Relaxed point defects in Ag2BeGeS4 (I-4)

Each is one defect in a periodic cell, named by the atoms that it adds and removes. Nearby atoms may have rearranged, and its site needn't be the most stable one. Unless it was free, the lattice is the bulk crystal's, which may come from another functional.

One S vacancy (Ag12Be6Ge6S23, charge +2), loosely relaxed in r2SCAN:
47
Lattice="-8.5019 2.834 -4.9206 -2.834 8.5019 4.9206 2.834 8.5019 -4.9206" pbc="T T T"
Ag -5.691 8.497 -7.352
Ge -2.889 11.336 -7.395
Ag -5.726 14.258 -7.337
S -7.016 12.344 -6.16
S -7.048 6.804 -6.038
S -4.201 10.109 -6.027
Be -5.934 10.839 -5.315
Ag -2.715 8.193 -5.079
Be -0.015 11.282 -4.929
Be -5.758 5.649 -4.837
S -1.143 9.813 -3.861
S 1.126 7.001 -3.772
S -6.809 15.599 -3.835
S -6.869 4.296 -3.685
S -4.573 7.035 -3.731
S -6.796 10.009 -3.685
Ge -0.029 8.423 -2.504
Ge -5.651 8.524 -2.453
Ag -8.545 11.435 -2.457
Ag -2.893 5.633 -2.363
Ag -2.413 11.098 -2.165
Ge -6.024 14.771 -1.977
S -3.981 15.195 -1.42
S -7.101 7.401 -1.151
S -1.484 7.387 -1.164
S -9.831 9.612 -1.213
S -4.202 9.666 -1.182
S -1.448 13.097 -1.184
S -1.418 1.74 -1.133
S -4.269 3.862 -1.128
S -7.144 13.122 -1.088
Ag -5.3 5.9 -0.35
Ag 0 11.259 -0.113
Be -8.489 8.535 -0.02
Be -2.825 8.543 -0.001
Ag -11.306 11.28 -0.031
Ag -0.035 5.682 0.06
Ag -5.644 11.342 0.057
Be -2.808 14.106 0.062
S -7.438 9.927 1.127
S -1.79 4.183 1.171
S -3.916 7.216 1.22
S -1.734 9.937 1.167
S -3.967 12.823 1.212
Ge -2.82 5.699 2.438
Ag -5.633 8.72 2.37
Ge -2.832 11.376 2.493

One S vacancy (Ag12Be6Ge6S23, charge -2), loosely relaxed in r2SCAN:
47
Lattice="-8.5019 2.834 -4.9206 -2.834 8.5019 4.9206 2.834 8.5019 -4.9206" pbc="T T T"
Ag -5.733 14.074 -7.389
S -4.256 10.065 -6.258
S -7.088 6.719 -5.993
S -6.944 12.422 -5.938
Be -5.787 10.958 -5.276
Be -5.618 5.611 -4.95
Ag -8.512 8.545 -4.89
Be -0.318 11.518 -4.867
Be -5.588 16.924 -4.91
Ag 2.63 8.425 -4.824
Ag -2.505 8.652 -4.814
Ag -8.52 14.176 -4.775
S -6.795 4.234 -3.851
S -4.516 7.059 -3.857
S -6.449 15.403 -3.77
S -6.699 9.969 -3.713
S -1.718 10.659 -3.651
S 1.291 6.764 -3.529
Ag -3.537 12.215 -3.134
Ge -0.037 8.655 -2.662
Ag -8.361 16.474 -2.681
Ge -5.68 2.811 -2.547
Ag -2.655 5.896 -2.515
Ge -5.575 8.454 -2.483
Ge -5.263 13.904 -2.455
Ag -8.489 11.345 -2.396
Ge -0.006 14.142 -2.357
Ag -2.911 16.96 -2.258
S -4.195 4.079 -1.44
S -7.092 7.335 -1.251
S -4.155 9.597 -1.218
S -1.487 12.98 -1.176
S -7.045 13.068 -1.212
S -1.416 7.476 -1.06
S -9.835 9.567 -1.099
S -1.615 1.777 -1.012
S -4.166 15.238 -0.921
Ag -5.505 5.734 -0.119
Ag -5.609 11.3 -0.082
Be -2.858 8.465 0.03
Be -2.671 14.141 0.121
S -1.789 4.237 1.181
S -7.329 9.839 1.162
S -3.923 12.739 1.216
S -3.967 7.147 1.308
S -1.803 9.849 1.288
Ge -2.927 11.291 2.584

One S vacancy (Ag12Be6Ge6S23, charge +1, atomic moments summing to 0.7 μB), loosely relaxed in r2SCAN:
47
Lattice="-8.5019 2.834 -4.9206 -2.834 8.5019 4.9206 2.834 8.5019 -4.9206" pbc="T T T"
Ag -5.588 8.385 -7.457
Ge -2.895 11.324 -7.387
Ag -5.748 14.262 -7.31
S -7.037 6.777 -6.051
S -7.004 12.338 -6.125
S -4.208 10.096 -6.034
Be -5.913 10.84 -5.299
Be -5.745 5.57 -4.851
Ag -2.614 8.288 -4.95
S -6.705 15.501 -3.96
S -1.065 9.864 -3.805
S -6.894 4.29 -3.655
S -4.587 7.016 -3.72
S 1.148 6.963 -3.737
S -6.796 9.995 -3.698
Ge 0.014 8.413 -2.487
Ge -5.653 8.506 -2.463
Ag -8.523 11.481 -2.464
Ag -2.888 5.613 -2.398
Ag -2.425 11.107 -2.136
Ge -6.24 15.032 -1.803
S -4.004 15.079 -1.455
S -1.433 1.733 -1.171
S -7.116 7.424 -1.155
S -1.486 7.387 -1.182
S -9.823 9.657 -1.246
S -4.216 9.669 -1.187
S -1.423 13.111 -1.194
S -4.275 3.865 -1.116
S -7.164 13.095 -1.1
Ag -5.318 5.911 -0.35
Ag -0.007 11.271 -0.091
Be -2.812 2.806 -0.018
Ag -0.009 5.675 0.013
Be -8.533 8.544 -0.016
Be -2.838 8.543 -0.018
Ag -5.667 11.372 0.033
Be -2.832 14.147 0.005
Ag 0.001 16.948 -0.026
S -7.439 9.919 1.141
S -1.744 9.932 1.136
S -1.766 4.213 1.158
S -3.924 7.231 1.212
S -3.95 12.818 1.187
Ge -2.816 5.724 2.429
Ag -5.737 8.614 2.49
Ge -2.828 11.373 2.471

One S vacancy (Ag12Be6Ge6S23, charge -1, atomic moments summing to 0.7 μB), relaxed in r2SCAN:
47
Lattice="-8.5019 2.834 -4.9206 -2.834 8.5019 4.9206 2.834 8.5019 -4.9206" pbc="T T T"
Ag -5.698 14.094 -7.36
S -4.248 10.109 -6.203
S -7.06 6.744 -6.038
S -7.011 12.432 -5.988
Be -5.855 10.939 -5.325
Be -5.591 5.63 -4.986
Ag -8.501 8.534 -4.888
Be -0.189 11.428 -4.853
Ag -2.851 14.15 -4.912
Ag 2.701 8.449 -4.849
Ag -2.619 8.59 -4.818
Ag -8.515 14.255 -4.758
S -6.768 4.265 -3.836
S -4.503 7.055 -3.84
S -6.469 15.43 -3.781
S -6.712 9.996 -3.73
S 1.221 6.876 -3.565
S -1.465 10.404 -3.585
Ag -3.456 12.051 -2.953
Ag -8.324 16.614 -2.629
Ge -5.67 2.823 -2.546
Ag -2.75 5.765 -2.464
Ge -5.579 8.476 -2.509
Ge -0.078 8.613 -2.544
Ge -5.242 13.896 -2.514
Ag -8.509 11.376 -2.387
Ge -0.014 14.161 -2.4
Ag -2.889 16.961 -2.301
S -4.261 4.024 -1.271
S -4.137 9.638 -1.271
S -7.073 7.369 -1.24
S -1.505 13.012 -1.195
S -7.023 13.081 -1.244
S -1.567 1.76 -1.056
S -1.455 7.441 -1.093
S -9.854 9.572 -1.118
S -4.173 15.259 -0.983
Ag -5.618 11.314 -0.097
Be -8.434 8.436 0
Be -2.862 8.506 0.006
Be -2.728 14.183 0.093
S -1.75 4.238 1.188
S -3.978 7.14 1.241
S -7.33 9.858 1.159
S -1.785 9.872 1.249
S -3.942 12.759 1.205
Ge -2.907 11.318 2.547

One Ag vacancy (Ag11Be6Ge6S24, charge -1), relaxed in r2SCAN:
47
Lattice="-8.5019 2.834 -4.9206 -2.834 8.5019 4.9206 2.834 8.5019 -4.9206" pbc="T T T"
Ag -5.724 8.568 -7.467
S -7.013 6.792 -6.12
S -4.302 10.244 -6.136
S -7.055 12.442 -6.109
Be -5.68 11.33 -4.957
Be -5.694 5.637 -4.917
Ag -8.505 8.482 -4.909
Ag -2.822 8.524 -4.949
S -6.818 4.191 -3.901
S 1.139 7.125 -3.876
S -4.568 7.043 -3.776
S -1.108 9.972 -3.751
S -4.571 12.703 -3.77
S -6.766 15.618 -3.755
S -6.777 9.968 -3.741
Ag -8.451 5.586 -2.56
Ge -5.69 2.859 -2.532
Ag -2.832 5.668 -2.468
Ge -5.67 8.492 -2.469
Ge 0.028 8.476 -2.517
Ag -2.849 11.33 -2.461
Ge -5.668 14.161 -2.465
Ag -8.579 11.273 -2.391
Ge 0.033 14.188 -2.395
S -4.219 3.93 -1.194
S -7.153 7.381 -1.211
S -1.449 7.403 -1.191
S -4.214 9.593 -1.162
S -7.139 13.056 -1.193
S -1.481 13.059 -1.175
S -4.203 15.262 -1.178
S -1.381 1.697 -1.046
S -9.958 9.653 -1.035
Be -2.816 2.829 -0.036
Ag -5.656 5.683 0.001
Be -8.527 8.506 -0.041
Be -2.827 8.488 0.007
Ag -5.694 11.329 0.027
Ag -0.012 11.333 0.013
Be -2.821 14.182 0.032
S -1.747 4.211 1.197
S -3.921 7.116 1.193
S -7.39 9.831 1.196
S -1.746 9.873 1.19
S -3.928 12.773 1.178
Ag -5.596 8.555 2.543
Ge -2.859 11.312 2.519

One Be vacancy (Ag12Be5Ge6S24, charge -2), relaxed in r2SCAN:
47
Lattice="-8.5019 2.834 -4.9206 -2.834 8.5019 4.9206 2.834 8.5019 -4.9206" pbc="T T T"
Ag -5.668 11.327 -9.776
Ag -5.609 8.62 -7.292
Ag -5.726 14.037 -7.324
S -7.044 6.799 -6.1
S -4.282 10.395 -6.12
S -7.101 12.366 -6.057
Ag -3 8.576 -5.035
Ag -8.451 14.163 -4.994
Be -5.664 5.667 -4.944
Be -5.653 16.954 -4.929
Ag -8.488 8.558 -4.797
Ag -2.824 14.053 -4.762
S -6.729 4.279 -3.781
S -6.667 9.895 -3.768
S -1.176 9.979 -3.81
S -4.667 12.728 -3.752
S -4.574 7.009 -3.743
S 1.067 7.069 -3.717
S -6.783 15.67 -3.707
Ge -5.633 2.772 -2.496
Ag -2.812 5.68 -2.483
Ge -5.749 8.44 -2.456
Ge -0.036 8.598 -2.456
Ag -8.379 11.27 -2.546
Ag -2.935 11.385 -2.52
Ge -5.6 14.198 -2.47
Ag -2.855 16.986 -2.459
Ge 0.016 14.154 -2.441
S -1.459 1.73 -1.179
S -4.168 3.95 -1.231
S -1.478 7.395 -1.196
S -4.217 9.539 -1.183
S -9.852 9.605 -1.172
S -7.13 13.11 -1.211
S -1.472 13.073 -1.163
S -7.141 7.281 -1.13
S -4.229 15.339 -1.082
Ag -5.62 11.381 -0.119
Be -2.867 2.84 -0.024
Be -2.835 8.481 -0.018
Be -2.825 14.211 0.011
S -7.33 9.87 1.076
S -1.732 4.19 1.175
S -3.926 7.104 1.183
S -1.721 9.854 1.182
S -3.908 12.779 1.155
Ge -2.807 11.327 2.461

One Ge vacancy (Ag12Be6Ge5S24, charge -4), relaxed in r2SCAN:
47
Lattice="-8.5019 2.834 -4.9206 -2.834 8.5019 4.9206 2.834 8.5019 -4.9206" pbc="T T T"
Ag -5.671 11.325 -9.8
Ag -5.571 8.146 -7.523
Ge -2.832 11.283 -7.351
Ag -5.782 14.236 -7.124
S -4.262 10.072 -6.154
S -7.126 6.738 -6.005
S -7.051 12.352 -5.985
Ag -2.746 8.292 -5.093
Be -5.745 5.504 -4.869
Be -5.472 11.245 -4.903
Be -5.821 17.106 -4.945
Ag -3.075 14.137 -4.671
Ag -8.376 14.289 -4.713
S -6.744 9.912 -3.781
S -6.561 15.666 -3.83
S -4.624 7.02 -3.744
S -1.072 9.937 -3.749
S -4.704 12.608 -3.709
S -6.889 4.296 -3.558
S 1.221 6.981 -3.611
Ag -2.855 11.412 -2.679
Ag -2.854 5.595 -2.58
Ge -5.654 8.495 -2.441
Ge 0.057 8.497 -2.45
Ag -8.266 11.498 -2.383
Ag -3.021 16.939 -2.336
S -9.866 9.754 -1.341
S -1.486 1.691 -1.222
S -1.511 7.404 -1.243
S -4.211 9.657 -1.155
S -1.417 13.074 -1.192
S -4.137 15.115 -1.186
S -4.215 3.941 -1.143
S -7.139 7.502 -1.129
S -7.207 13.285 -1.148
Ag -5.737 11.579 -0.189
Be -2.835 2.811 -0.02
Ag -0.035 5.735 -0.013
Be -2.861 8.527 -0.034
Be -2.756 14.323 -0.042
S -3.963 7.112 1.093
S -1.722 9.884 1.139
S -7.384 9.959 1.102
S -3.855 12.797 1.128
S -1.725 4.201 1.169
Ge -2.854 5.699 2.433
Ge -2.833 11.334 2.442

One Ge vacancy (Ag12Be6Ge5S24, charge -3, atomic moments summing to 0.7 μB), loosely relaxed in r2SCAN:
47
Lattice="-8.5019 2.834 -4.9206 -2.834 8.5019 4.9206 2.834 8.5019 -4.9206" pbc="T T T"
Ag -5.676 11.332 -9.805
Ag -5.51 8.202 -7.476
Ge -2.835 11.278 -7.356
Ag -5.754 14.226 -7.2
S -4.27 10.092 -6.112
S -7.093 6.737 -6.022
S -7.065 12.401 -5.99
Ag -2.718 8.31 -5.086
Be -5.712 5.509 -4.883
Be -5.543 11.282 -4.901
Be -0.003 11.307 -4.939
Be -5.778 17.064 -4.949
Ag -2.99 14.142 -4.763
Ag -8.48 14.298 -4.784
S -6.629 15.604 -3.881
S -4.611 7.032 -3.759
S -6.765 9.941 -3.765
S -4.618 12.627 -3.756
S -1.084 9.929 -3.744
S -6.865 4.287 -3.584
S 1.22 6.993 -3.596
Ag -2.859 5.603 -2.57
Ag -2.836 11.417 -2.584
Ge -5.652 8.509 -2.46
Ge 0.043 8.495 -2.43
Ag -8.337 11.504 -2.362
Ag -3.039 16.934 -2.305
S -9.861 9.727 -1.297
S -1.486 1.692 -1.214
S -4.211 3.929 -1.156
S -1.508 7.393 -1.223
S -7.127 7.478 -1.151
S -4.212 9.658 -1.158
S -1.444 13.104 -1.188
S -7.178 13.26 -1.167
S -4.151 15.094 -1.181
Ag -5.742 11.542 -0.198
Ag -0.014 5.708 -0.01
Be -2.858 8.52 -0.029
Be -2.779 14.321 0.007
S -3.97 7.135 1.123
S -7.393 9.924 1.115
S -1.729 9.879 1.149
S -3.87 12.791 1.135
S -1.737 4.206 1.167
Ge -2.842 5.713 2.431
Ge -2.836 11.338 2.454

One interstitial S atom (Ag12Be6Ge6S25, charge -2), loosely relaxed in r2SCAN:
49
Lattice="-8.5019 2.834 -4.9206 -2.834 8.5019 4.9206 2.834 8.5019 -4.9206" pbc="T T T"
Ag -5.798 8.527 -7.41
Ag -5.76 14.138 -7.443
S -6.927 6.658 -6.166
S -4.29 10.198 -6.126
S -7.024 12.423 -6.057
S 0.594 9.815 -5.648
Be -5.592 5.742 -4.934
Be -5.633 11.319 -4.946
Ag -2.801 8.642 -4.735
Be -0.394 11.234 -4.617
S -6.69 9.84 -3.85
S 1.093 7.181 -3.796
S -4.593 12.786 -3.769
S -6.786 15.743 -3.81
S -6.692 4.366 -3.668
S -4.444 6.966 -3.683
S -1.413 10.09 -3.2
Ag -8.444 11.289 -2.795
Ag -2.657 5.373 -2.732
Ge -5.627 8.421 -2.478
Ge -5.737 14.255 -2.505
Ge -5.646 2.866 -2.414
Ge -0.039 8.508 -2.397
S -1.56 2.598 -2.231
Ag -3.349 11.67 -1.876
S -1.435 7.196 -1.269
S -9.741 9.65 -1.27
S -7.213 13.086 -1.322
S -1.45 13.323 -1.285
S -4.341 15.502 -1.287
S -7.179 7.365 -1.241
S -4.278 9.477 -1.087
S -4.303 3.988 -1.038
Ag 0.045 5.452 -0.162
Ag 0.018 11.595 -0.155
Be -2.902 14.448 -0.164
Be -2.657 8.443 -0.137
Be -8.461 8.552 -0.054
Ag -5.662 11.568 -0.061
Ag -11.217 11.401 -0.014
Ag -5.658 5.825 0.052
S -3.704 12.899 0.749
S -1.539 9.896 0.793
S -1.798 4.138 1.111
S -3.773 7.194 1.112
S -7.405 9.992 1.078
Ag -5.75 8.332 2.067
Ge -2.715 5.71 2.39
Ge -2.299 10.31 2.961

One interstitial S atom (Ag12Be6Ge6S25, charge -1, atomic moments summing to 0.7 μB), loosely relaxed in r2SCAN:
49
Lattice="-8.5019 2.834 -4.9206 -2.834 8.5019 4.9206 2.834 8.5019 -4.9206" pbc="T T T"
Ag -5.771 8.56 -7.427
Ag -5.725 14.148 -7.432
Ge -2.826 11.348 -7.349
S -6.915 6.69 -6.134
S -4.292 10.204 -6.111
S -7.021 12.42 -6.073
Be -5.583 5.721 -4.905
Be -5.638 11.324 -4.936
Ag -2.81 8.624 -4.743
Be -0.347 11.212 -4.615
S 1.119 7.179 -3.809
S -6.683 9.839 -3.836
S -4.599 12.79 -3.774
S -6.812 15.734 -3.804
S -6.722 4.333 -3.715
S -4.461 6.968 -3.667
S -1.399 10.074 -3.233
Ag -2.658 5.429 -2.715
Ag -8.377 11.248 -2.665
Ge -5.624 8.428 -2.451
Ge -5.731 14.264 -2.504
Ge -0.032 8.501 -2.414
S -1.56 2.667 -2.277
Ag -3.371 11.66 -1.902
S -1.423 7.211 -1.251
S -7.203 13.102 -1.302
S -1.452 13.267 -1.265
S -4.332 15.481 -1.263
S -7.195 7.393 -1.224
S -9.816 9.68 -1.238
S -4.279 3.944 -1.067
S -4.256 9.484 -1.065
S -2.171 1.291 -0.774
Ag 0.051 11.526 -0.2
Be -2.875 14.421 -0.153
Ag 0.048 5.491 -0.105
Be -2.68 8.42 -0.107
Ag -5.691 11.531 -0.077
Ag -5.668 5.787 0.026
Be -8.5 8.569 -0.041
S -3.738 12.891 0.759
S -1.483 9.828 0.875
S -1.784 4.135 1.119
S -3.805 7.163 1.111
S -7.41 9.977 1.08
Ag -5.788 8.295 2.058
Ge -2.743 5.688 2.395
Ge -2.309 10.516 2.859
Ag -2.783 8.702 4.739

One interstitial Ag atom (Ag13Be6Ge6S24, charge +1), loosely relaxed in r2SCAN:
49
Lattice="-8.5019 2.834 -4.9206 -2.834 8.5019 4.9206 2.834 8.5019 -4.9206" pbc="T T T"
Ag -5.678 14.136 -7.398
Ag -4.374 8.488 -7.283
Ag -7.057 8.507 -7.207
S -7.095 12.471 -6.11
S -4.195 10.397 -5.985
S -7.243 6.578 -5.922
Be -5.628 5.619 -4.934
Ag -2.75 8.473 -4.872
Be -5.758 11.362 -4.93
Ag -2.888 14.142 -4.943
S -6.732 15.39 -3.988
S 0.973 7.252 -3.94
S -4.566 7.049 -3.824
S -6.791 9.926 -3.81
S -4.558 12.633 -3.764
S -6.733 4.296 -3.736
S -1.2 10.072 -3.732
Ge -5.582 2.893 -2.469
Ag -2.817 5.712 -2.537
Ge -5.667 8.487 -2.51
Ge -0.091 8.61 -2.485
Ag -8.539 11.231 -2.488
Ge -5.673 14.065 -2.507
Ge -0.045 14.156 -2.456
Ag -2.907 16.926 -2.514
Ag -2.895 11.356 -2.36
S -7.191 13.017 -1.253
S -1.594 1.645 -1.185
S -4.145 4.019 -1.205
S -7.128 7.382 -1.245
S -1.512 7.432 -1.221
S -9.921 9.58 -1.154
S -4.254 9.586 -1.176
S -4.277 15.228 -1.21
S -1.5 13.08 -1.146
Be -8.497 8.472 -0.086
Be -2.873 2.852 -0.018
Be -2.909 8.466 -0.02
Ag -0.21 11.247 -0.022
Ag -5.719 11.338 -0.049
Ag -11.248 11.419 -0.038
Be -2.901 14.156 -0.038
Ag -0.17 5.749 0.098
S -3.983 7.077 1.149
S -7.426 9.853 1.149
S -1.769 4.178 1.208
S -1.811 9.787 1.204
S -3.965 12.747 1.153
Ge -2.958 11.22 2.462

One interstitial Be atom (Ag12Be7Ge6S24, charge +2), loosely relaxed in r2SCAN:
49
Lattice="-8.5019 2.834 -4.9206 -2.834 8.5019 4.9206 2.834 8.5019 -4.9206" pbc="T T T"
Ag -5.698 8.532 -7.445
Ge -3.018 11.396 -7.393
S -7.032 6.799 -6.096
S -4.345 10.231 -6.084
S -7.034 12.483 -6.096
Be -5.658 5.679 -4.969
Ag -8.475 8.527 -4.927
Ag -2.875 8.547 -4.875
Be -5.7 11.359 -4.93
Ag -8.478 14.209 -4.919
Be 0.002 11.322 -4.807
Ag -8.404 19.612 -4.779
Ag -2.921 14.326 -4.67
S -6.853 4.326 -3.826
S -4.584 7.042 -3.764
S 1.055 7.058 -3.772
S -6.769 9.972 -3.759
S -4.549 12.7 -3.751
S -1.126 9.97 -3.743
S -6.746 15.66 -3.742
Ag -8.524 5.689 -2.466
Ag -2.798 5.837 -2.488
Ge -5.661 8.522 -2.484
Ge 0.014 8.538 -2.451
Ag -8.493 11.352 -2.503
Ge -5.668 14.163 -2.475
Be -3.118 2.456 -2.434
Ag -2.852 11.321 -2.427
Ge 0.045 14.126 -2.449
Ag -2.737 16.661 -2.432
S -1.548 1.751 -1.312
S -4.129 3.878 -1.326
S -7.096 7.361 -1.213
S -1.422 7.438 -1.157
S -9.788 9.581 -1.211
S -7.141 13.059 -1.205
S -1.465 13.073 -1.188
S -4.236 9.613 -1.143
S -4.282 15.275 -1.11
Be -8.493 8.375 -0.105
Be -2.807 8.535 -0.041
Ag -5.635 11.41 -0.002
Be -2.849 14.178 -0.043
S -1.696 4.206 1.134
S -3.826 7.071 1.113
S -1.704 9.885 1.147
S -3.94 12.808 1.193
S -7.353 9.952 1.283
Ge -2.742 11.367 2.41

One interstitial Be atom (Ag12Be7Ge6S24, charge +1, atomic moments summing to 0.7 μB), loosely relaxed in r2SCAN:
49
Lattice="-8.5019 2.834 -4.9206 -2.834 8.5019 4.9206 2.834 8.5019 -4.9206" pbc="T T T"
Ag -5.633 8.61 -7.522
Ge -3.165 11.558 -7.367
Ag -5.627 14.153 -7.211
S -7.041 6.9 -6.254
S -4.391 10.151 -6.001
S -7.031 12.419 -6.047
Be -5.78 5.754 -5.03
Ag -8.472 8.537 -4.956
Ag -8.437 14.236 -4.954
Be -5.733 11.245 -4.87
Ag -2.834 8.527 -4.824
Be 0.112 11.386 -4.767
Ag -2.767 14.08 -4.74
S -7.087 4.458 -4.053
S -4.625 7.024 -3.771
S 1.046 7.072 -3.804
S -1.062 10.006 -3.745
S -4.587 12.668 -3.736
S -6.711 15.663 -3.748
S -6.845 9.955 -3.643
Ag -2.794 16.603 -2.59
Ag -2.805 5.797 -2.502
Ge -5.666 8.488 -2.451
Ge 0.023 8.538 -2.457
Ag -2.831 11.317 -2.459
Ge -5.673 14.158 -2.465
Ag -8.56 11.415 -2.419
Be -3.223 2.397 -2.328
S -1.544 1.738 -1.356
S -3.986 3.92 -1.191
S -1.433 7.425 -1.196
S -9.749 9.568 -1.15
S -4.221 9.612 -1.154
S -7.18 13.118 -1.186
S -1.442 13.091 -1.203
S -7.012 7.324 -1.094
S -4.266 15.273 -1.124
Be -2.797 8.527 -0.06
Be -2.844 14.175 -0.059
Be -8.381 8.415 -0.02
Ag -5.73 11.386 -0.014
Ag -0.011 16.823 -0.008
S -3.778 7.049 1.11
S -1.696 9.902 1.105
S -3.967 12.795 1.091
S -1.569 4.188 1.239
S -7.348 9.939 1.334
Ge -2.779 11.385 2.346
Ge -2.721 5.632 2.493

One interstitial Ge atom (Ag12Be6Ge7S24, charge +4), loosely relaxed in r2SCAN:
49
Lattice="-8.5019 2.834 -4.9206 -2.834 8.5019 4.9206 2.834 8.5019 -4.9206" pbc="T T T"
Ag -5.728 8.563 -7.409
Ge -3.158 11.307 -7.325
S -7.007 12.53 -6.076
S -6.953 6.756 -6.049
S -4.441 10.2 -5.95
Ag -8.47 14.219 -4.954
Be -5.641 5.586 -4.901
Ag -8.403 8.444 -4.887
Ag -8.477 19.651 -4.853
Ag -2.921 8.533 -4.774
Be -0.051 11.311 -4.828
Be -5.763 11.377 -4.84
Ag -2.89 14.21 -4.751
S -6.891 4.252 -3.814
S 1.056 7.09 -3.751
S -4.645 7.01 -3.731
S -6.827 9.982 -3.67
S -1.162 9.978 -3.724
S -4.563 12.719 -3.705
S -6.806 15.697 -3.739
Ag -2.708 6.124 -2.569
Ag -8.527 5.71 -2.503
Ge -5.733 8.482 -2.451
Ge 0.039 14.097 -2.484
Ge -5.697 14.217 -2.469
Ag -2.721 16.469 -2.475
Ge 0.023 8.589 -2.411
Ag -2.863 11.319 -2.351
Ag -8.535 11.382 -2.429
S -1.577 1.722 -1.383
S -4.203 3.888 -1.374
S -7.134 7.331 -1.16
S -9.846 9.587 -1.233
S -7.081 13.016 -1.158
S -1.483 13.088 -1.179
S -1.313 7.44 -1.061
S -4.207 9.511 -1.15
S -4.331 15.312 -1.064
Ag -5.121 11.627 -0.451
Be -8.545 8.403 -0.129
Be -2.813 14.282 -0.094
Be -2.765 8.491 -0.01
S -3.828 7.015 1.046
S -1.713 4.181 1.086
S -1.678 9.895 1.127
S -3.863 12.911 1.362
S -7.555 9.71 1.468
Ge -5.831 11.189 1.945
Ge -2.642 11.334 2.468

One interstitial Ge atom (Ag12Be6Ge7S24, charge +2), loosely relaxed in r2SCAN:
49
Lattice="-8.5019 2.834 -4.9206 -2.834 8.5019 4.9206 2.834 8.5019 -4.9206" pbc="T T T"
Ag -5.691 11.334 -9.738
Ag -4.222 8.653 -7.467
Ag -5.697 14.145 -7.395
S -7.123 12.5 -6.074
S -7.226 6.748 -6.019
S -4.236 10.442 -5.998
Be -5.673 5.69 -4.938
Ag -2.828 8.529 -4.879
Be -5.796 11.383 -4.888
Be -0.062 11.366 -4.891
Ag -2.903 14.174 -4.928
S -6.65 15.347 -3.993
S -6.782 4.338 -3.78
S -4.579 7.074 -3.81
S 0.963 7.102 -3.751
S -6.809 9.943 -3.783
S -1.175 10.01 -3.711
S -4.548 12.632 -3.742
Ge -9.349 16.228 -3.213
Ge -5.614 2.99 -2.454
Ag -2.833 5.737 -2.53
Ge -5.667 8.516 -2.494
Ge -0.04 14.175 -2.478
Ag -2.897 16.973 -2.502
Ge -0.11 8.563 -2.397
Ag -8.538 11.229 -2.448
Ag -2.902 11.286 -2.4
Ge -5.648 14.029 -2.442
S -4.153 4.049 -1.174
S -7.133 7.397 -1.248
S -1.544 7.42 -1.156
S -7.218 13.042 -1.22
S -1.547 13.091 -1.208
S -4.303 15.278 -1.185
S -1.601 1.642 -1.097
S -9.957 9.596 -1.12
S -4.276 9.61 -1.13
Be -8.471 8.516 -0.136
Be -2.959 14.188 -0.059
Be -2.928 8.483 0.011
Ag -0.246 11.229 0.023
Ag -5.734 11.363 -0.013
Ag -0.112 5.748 0.066
S -1.764 4.2 1.202
S -4.006 7.106 1.173
S -7.468 9.879 1.208
S -3.958 12.755 1.194
S -1.833 9.796 1.275
Ge -3.01 11.214 2.531

One interstitial Ge atom (Ag12Be6Ge7S24, charge +1, atomic moments summing to 0.6 μB), relaxed in r2SCAN:
49
Lattice="-8.5019 2.834 -4.9206 -2.834 8.5019 4.9206 2.834 8.5019 -4.9206" pbc="T T T"
Ag -5.718 11.288 -9.724
Ag -5.69 14.149 -7.394
Ag -4.301 8.587 -7.311
S -7.11 12.5 -6.064
S -7.345 6.699 -5.951
S -4.116 10.474 -5.934
Be -5.708 5.683 -4.96
Ag -2.905 14.152 -4.952
Ag -2.754 8.478 -4.882
Be -5.741 11.389 -4.925
Be -0.06 11.354 -4.911
S -6.55 15.368 -4.042
S -4.594 7.077 -3.856
S -6.783 4.31 -3.783
S -6.787 9.962 -3.818
S 0.933 7.071 -3.719
S -1.172 10.018 -3.699
S -4.522 12.619 -3.727
Ge -9.358 16.229 -3.021
Ge -5.584 2.967 -2.472
Ag -2.843 5.793 -2.542
Ge -5.664 8.523 -2.531
Ag -8.545 11.232 -2.483
Ge -5.625 14.064 -2.481
Ge -0.058 14.177 -2.48
Ag -2.959 16.957 -2.508
Ge -0.094 8.57 -2.396
Ag -2.864 11.311 -2.364
S -7.117 7.414 -1.274
S -7.246 13.09 -1.29
S -4.121 4.059 -1.209
S -1.558 7.448 -1.153
S -4.279 9.614 -1.16
S -1.521 13.088 -1.201
S -4.259 15.23 -1.169
S -1.629 1.601 -1.107
S -9.947 9.602 -1.145
Be -8.458 8.526 -0.124
Ag -5.769 11.389 -0.1
Be -2.954 8.498 0.014
Be -2.937 14.113 0.005
Ag -0.138 5.795 0.092
Ag -0.196 11.298 0.106
S -7.431 9.908 1.145
S -1.776 4.201 1.197
S -4.026 7.107 1.162
S -4.055 12.738 1.176
S -1.863 9.809 1.257
Ge -3.065 11.212 2.506

S in place of one Ag atom (Ag11Be6Ge6S25, charge +1), loosely relaxed in r2SCAN:
48
Lattice="-8.5019 2.834 -4.9206 -2.834 8.5019 4.9206 2.834 8.5019 -4.9206" pbc="T T T"
Ag -5.632 11.395 -9.735
S -6.317 13.852 -7.495
Ag -5.661 8.392 -7.38
S -4.319 10.267 -6.216
S -7.238 12.564 -6.141
S -7.063 6.767 -6.021
Ag -2.912 8.51 -5.042
Be -0.043 11.188 -4.976
Be -5.615 5.675 -4.909
Be -5.519 11.368 -4.927
Ag -8.545 8.431 -4.807
Ag -8.596 14.361 -4.671
S -4.51 7.066 -3.753
S -1.201 9.9 -3.789
S -6.707 10.015 -3.848
S -4.494 12.784 -3.826
S -6.679 15.658 -3.782
S -6.64 4.271 -3.73
S 1.119 7.027 -3.733
Ge -5.559 2.811 -2.487
Ge -0.124 8.414 -2.546
Ge -5.597 8.571 -2.493
Ag -8.431 11.31 -2.504
Ag -2.842 11.392 -2.496
Ge -5.627 14.178 -2.479
Ag -2.89 5.64 -2.413
Ge -0.004 14.243 -2.301
S -7.13 7.482 -1.354
S -1.455 1.666 -1.187
S -4.134 9.652 -1.182
S -7.106 13.084 -1.219
S -1.505 13.083 -1.151
S -4.194 15.28 -1.16
S -4.195 3.917 -1.088
S -1.442 7.346 -1.11
S -9.834 9.672 -1.114
Ag -5.71 5.823 -0.154
Be -8.391 8.525 -0.048
Be -2.813 8.519 0.004
Ag -5.625 11.384 -0.035
Be -2.863 14.173 0.033
S -3.864 7.046 1.135
S -7.277 9.852 1.16
S -1.721 9.871 1.212
S -3.941 12.804 1.225
S -1.791 4.014 1.363
Ag -5.612 8.406 2.423
Ge -2.836 11.332 2.497
